Relaxed crystal structures

Ba3TiO4(O2) (I4/mcm), relaxed in r2SCAN:
{"group": "I4/mcm", "cell": {"a": 7.342, "c": 12.5}, "sites": [["Ba", "4a", 0, 0, 0.25], ["Ba", "8h", 0.1829, 0.6829, 0], ["Ti", "4b", 0, 0.5, 0.25], ["O", "8f", 0, 0, 0.0575], ["O", "16l", 0.1356, 0.6356, 0.3434]]}
